Relaxed structures: Immm Rb2PtS2(011) on F-43m AlAs(110)

6 cells of Rb2PtS2(011) on 6 of AlAs(110), with [100] along [001]; the film is strained by +3.8% and −1.4% in the plane and −0.6% along its normal. The learned potential PET-MAD placed the film on the substrate, for up to three pairs of terminations. DFT then relaxed up to 6 Å on each side of the interface, with the rest of the substrate held and the rest of the film rigid, and the same atoms of each slab alone.

The interface (54 Al, 54 As, 24 Pt, 48 Rb and 48 S atoms), relaxed in r2SCAN+rVV10:
228
Lattice="0 11.3344 0 -12.0219 0 0 0 0 53.76" pbc="T T F"
As -10.022 4.08 6.667
As -6.015 4.08 6.667
As -2.008 4.08 6.667
As -10.022 9.747 6.667
As -6.015 9.747 6.667
As -2.008 9.747 6.667
Al -8.018 5.238 7.346
Al -4.011 5.238 7.346
Al -0.003 5.238 7.346
Al -8.018 10.906 7.346
Al -4.011 10.906 7.346
Al -0.003 10.906 7.346
Al -10.018 2.849 8.789
Al -6.01 2.849 8.789
Al -2.003 2.849 8.789
Al -10.018 8.516 8.789
Al -6.01 8.516 8.789
Al -2.003 8.516 8.789
As -8.015 1.425 8.902
As -4.008 1.425 8.902
As -0.001 1.425 8.902
As -8.015 7.093 8.902
As -4.008 7.093 8.902
As -0.001 7.093 8.902
As -10.017 4.222 10.866
As -6.01 4.222 10.866
As -2.003 4.222 10.866
Al -12.02 5.653 10.905
Al -8.013 5.653 10.905
Al -4.006 5.653 10.905
As -10.017 9.889 10.866
As -6.01 9.889 10.866
As -2.003 9.889 10.866
Al -12.02 11.32 10.905
Al -8.013 11.32 10.905
Al -4.006 11.32 10.905
As -8.015 1.417 12.888
As -4.007 1.417 12.888
As 0 1.417 12.888
Al -10.018 2.834 12.888
Al -6.011 2.834 12.888
Al -2.004 2.834 12.888
As -8.015 7.084 12.888
As -4.007 7.084 12.888
As 0 7.084 12.888
Al -10.018 8.501 12.888
Al -6.011 8.501 12.888
Al -2.004 8.501 12.888
Al -8.015 0 14.892
Al -4.007 0 14.892
Al 0 0 14.892
As -10.018 4.25 14.892
As -6.011 4.25 14.892
As -2.004 4.25 14.892
Al -8.015 5.667 14.892
Al -4.007 5.667 14.892
Al 0 5.667 14.892
As -10.018 9.918 14.892
As -6.011 9.918 14.892
As -2.004 9.918 14.892
As -8.015 1.417 16.895
As -4.007 1.417 16.895
As 0 1.417 16.895
Al -10.018 2.834 16.895
Al -6.011 2.834 16.895
Al -2.004 2.834 16.895
As -8.015 7.084 16.895
As -4.007 7.084 16.895
As 0 7.084 16.895
Al -10.018 8.501 16.895
Al -6.011 8.501 16.895
Al -2.004 8.501 16.895
As -10.024 4.223 18.924
As -6.009 4.226 18.919
As -2.004 4.227 18.926
Al -8.018 5.648 18.872
Al -4.01 5.654 18.883
Al 0.001 5.656 18.891
As -10.025 9.897 18.922
As -6.01 9.899 18.915
As -2.003 9.895 18.926
Al -8.018 11.318 18.871
Al -4.008 11.325 18.889
Al -0.002 11.329 18.894
As -8.014 1.431 20.866
As -4.015 1.422 20.911
As 0.001 1.425 20.919
As -12.008 7.089 20.913
As -8.021 7.103 20.862
As -4.027 7.102 20.889
Al -10.011 2.857 20.998
Al -6.018 2.861 20.992
Al -2.009 2.852 20.99
Al -10.015 8.537 20.996
Al -6.028 8.538 20.986
Al -2.003 8.503 20.977
Al -8.013 5.187 22.314
Al -8.011 10.847 22.317
Al -4.07 5.258 22.445
Al -11.977 5.254 22.495
Al -11.999 10.926 22.503
Al -4.045 10.902 22.468
As -6.043 4.066 23.143
As -2.021 4.147 23.088
As -6.038 9.737 23.146
As -2.011 9.745 23.103
As -9.996 9.75 23.147
As -9.985 4.067 23.151
Rb -8.125 1.334 25.993
Rb -2.11 6.998 25.998
Rb -8.092 8.841 26.126
Rb -8.09 5.057 26.208
Rb -2.075 3.145 26.321
Rb -2.063 10.75 26.352
S -11.43 1.278 26.707
S -11.467 5.098 26.74
S -5.407 6.95 26.715
S -5.436 3.168 26.8
S -11.453 8.84 26.768
S -5.42 10.767 26.758
Pt -10.572 3.184 27.909
Pt -4.562 8.851 27.942
Pt -10.559 10.735 27.933
Pt -4.57 1.294 28.008
Pt -4.559 5.073 27.966
Pt -10.569 6.963 27.953
S -9.663 1.305 29.091
S -9.69 5.058 29.133
S -3.654 6.971 29.115
S -9.67 8.851 29.14
S -3.69 3.192 29.202
S -3.696 10.722 29.19
Rb -0.968 5.083 29.741
Rb -6.967 6.958 29.735
Rb -6.991 10.742 29.733
Rb -0.945 1.291 29.761
Rb -6.985 3.175 29.761
Rb -0.957 8.834 29.759
Rb -3.933 1.297 31.921
Rb -9.944 3.187 31.921
Rb -3.933 5.076 31.921
Rb -9.944 6.965 31.921
Rb -3.933 8.854 31.921
Rb -9.944 10.743 31.921
S -7.228 1.287 32.514
S -1.217 3.176 32.514
S -7.228 5.065 32.514
S -1.217 6.954 32.514
S -7.228 8.843 32.514
S -1.217 10.732 32.514
Pt -0.331 1.284 33.718
Pt -6.342 3.173 33.718
Pt -0.331 5.062 33.718
Pt -6.342 6.951 33.718
Pt -0.331 8.84 33.718
Pt -6.342 10.729 33.718
S -5.461 1.285 34.922
S -11.472 3.174 34.922
S -5.461 5.063 34.922
S -11.472 6.952 34.922
S -5.461 8.841 34.922
S -11.472 10.73 34.922
Rb -8.755 1.276 35.516
Rb -2.744 3.165 35.516
Rb -8.755 5.054 35.516
Rb -2.744 6.943 35.516
Rb -8.755 8.832 35.516
Rb -2.744 10.721 35.516
Rb -11.689 1.297 37.719
Rb -5.678 3.187 37.719
Rb -11.689 5.076 37.719
Rb -5.678 6.965 37.719
Rb -11.689 8.854 37.719
Rb -5.678 10.743 37.719
S -2.962 1.287 38.312
S -8.973 3.176 38.312
S -2.962 5.065 38.312
S -8.973 6.954 38.312
S -2.962 8.843 38.312
S -8.973 10.732 38.312
Pt -8.087 1.284 39.516
Pt -2.076 3.173 39.516
Pt -8.087 5.062 39.516
Pt -2.076 6.951 39.516
Pt -8.087 8.84 39.516
Pt -2.076 10.729 39.516
S -1.195 1.285 40.72
S -7.206 3.174 40.72
S -1.195 5.063 40.72
S -7.206 6.952 40.72
S -1.195 8.841 40.72
S -7.206 10.73 40.72
Rb -4.488 1.276 41.314
Rb -10.499 3.165 41.314
Rb -4.488 5.054 41.314
Rb -10.499 6.943 41.314
Rb -4.488 8.832 41.314
Rb -10.499 10.721 41.314
Rb -7.464 1.28 43.476
Rb -1.453 3.169 43.476
Rb -7.464 5.059 43.476
Rb -1.453 6.947 43.476
Rb -7.464 8.837 43.476
Rb -1.453 10.726 43.476
S -10.767 1.276 44.111
S -4.756 3.165 44.111
S -10.767 5.054 44.111
S -4.756 6.943 44.111
S -10.767 8.832 44.111
S -4.756 10.721 44.111
Pt -3.852 1.274 45.3
Pt -9.863 3.163 45.3
Pt -3.852 5.052 45.3
Pt -9.863 6.941 45.3
Pt -3.852 8.83 45.3
Pt -9.863 10.719 45.3
S -8.996 1.276 46.508
S -2.985 3.165 46.508
S -8.996 5.054 46.508
S -2.985 6.943 46.508
S -8.996 8.832 46.508
S -2.985 10.721 46.508
Rb -0.323 1.267 47.037
Rb -6.334 3.156 47.037
Rb -0.323 5.045 47.037
Rb -6.334 6.934 47.037
Rb -0.323 8.823 47.037
Rb -6.334 10.713 47.037

The strained slab of Immm Rb2PtS2(011) alone (24 Pt, 48 Rb and 48 S atoms), relaxed in r2SCAN+rVV10:
120
Lattice="0 11.3344 0 -12.0219 0 0 0 0 34.56" pbc="T T F"
Rb -8.114 1.286 6.912
Rb -2.104 3.179 6.912
Rb -8.116 5.064 6.912
Rb -2.105 6.96 6.913
Rb -8.114 8.844 6.911
Rb -2.103 10.737 6.911
S -11.463 1.292 7.382
S -5.453 3.177 7.383
S -11.465 5.069 7.381
S -5.453 6.955 7.383
S -11.464 8.847 7.381
S -5.452 10.733 7.38
Pt -4.584 1.287 8.599
Pt -10.595 3.181 8.599
Pt -4.585 5.066 8.599
Pt -10.595 6.958 8.598
Pt -4.584 8.845 8.598
Pt -10.595 10.736 8.598
S -9.704 1.291 9.798
S -3.693 3.177 9.799
S -9.704 5.069 9.8
S -3.694 6.955 9.799
S -9.703 8.847 9.799
S -3.691 10.733 9.799
Rb -0.969 1.285 10.424
Rb -6.982 3.177 10.424
Rb -0.971 5.065 10.423
Rb -6.982 6.954 10.423
Rb -0.969 8.841 10.424
Rb -6.979 10.733 10.423
Rb -3.95 1.293 12.584
Rb -9.961 3.182 12.584
Rb -3.95 5.071 12.584
Rb -9.961 6.96 12.584
Rb -3.95 8.849 12.584
Rb -9.961 10.738 12.584
S -7.245 1.282 13.177
S -1.234 3.171 13.177
S -7.245 5.06 13.177
S -1.234 6.949 13.177
S -7.245 8.838 13.177
S -1.234 10.728 13.177
Pt -0.348 1.28 14.382
Pt -6.359 3.169 14.382
Pt -0.348 5.058 14.382
Pt -6.359 6.947 14.382
Pt -0.348 8.836 14.382
Pt -6.359 10.725 14.382
S -5.478 1.28 15.585
S -11.489 3.169 15.585
S -5.478 5.058 15.585
S -11.489 6.947 15.585
S -5.478 8.837 15.585
S -11.489 10.726 15.585
Rb -8.771 1.271 16.179
Rb -2.76 3.16 16.179
Rb -8.771 5.05 16.179
Rb -2.76 6.939 16.179
Rb -8.771 8.828 16.179
Rb -2.76 10.717 16.179
Rb -11.706 1.293 18.382
Rb -5.695 3.182 18.382
Rb -11.706 5.071 18.382
Rb -5.695 6.96 18.382
Rb -11.706 8.849 18.382
Rb -5.695 10.738 18.382
S -2.979 1.282 18.975
S -8.99 3.171 18.975
S -2.979 5.06 18.975
S -8.99 6.949 18.975
S -2.979 8.838 18.975
S -8.99 10.728 18.975
Pt -8.104 1.28 20.179
Pt -2.092 3.169 20.179
Pt -8.104 5.058 20.179
Pt -2.092 6.947 20.179
Pt -8.104 8.836 20.179
Pt -2.092 10.725 20.179
S -1.212 1.28 21.383
S -7.223 3.169 21.383
S -1.212 5.058 21.383
S -7.223 6.947 21.383
S -1.212 8.837 21.383
S -7.223 10.726 21.383
Rb -4.505 1.271 21.977
Rb -10.516 3.16 21.977
Rb -4.505 5.05 21.977
Rb -10.516 6.939 21.977
Rb -4.505 8.828 21.977
Rb -10.516 10.717 21.977
Rb -7.481 1.276 24.139
Rb -1.47 3.165 24.139
Rb -7.481 5.054 24.139
Rb -1.47 6.943 24.139
Rb -7.481 8.832 24.139
Rb -1.47 10.721 24.139
S -10.784 1.272 24.774
S -4.773 3.161 24.774
S -10.784 5.05 24.774
S -4.773 6.939 24.774
S -10.784 8.828 24.774
S -4.773 10.717 24.774
Pt -3.869 1.27 25.963
Pt -9.88 3.159 25.963
Pt -3.869 5.048 25.963
Pt -9.88 6.937 25.963
Pt -3.869 8.826 25.963
Pt -9.88 10.715 25.963
S -9.013 1.272 27.171
S -3.002 3.161 27.171
S -9.013 5.05 27.171
S -3.002 6.939 27.171
S -9.013 8.828 27.171
S -3.002 10.717 27.171
Rb -0.34 1.263 27.7
Rb -6.351 3.152 27.7
Rb -0.34 5.041 27.7
Rb -6.351 6.93 27.7
Rb -0.34 8.819 27.7
Rb -6.351 10.708 27.7
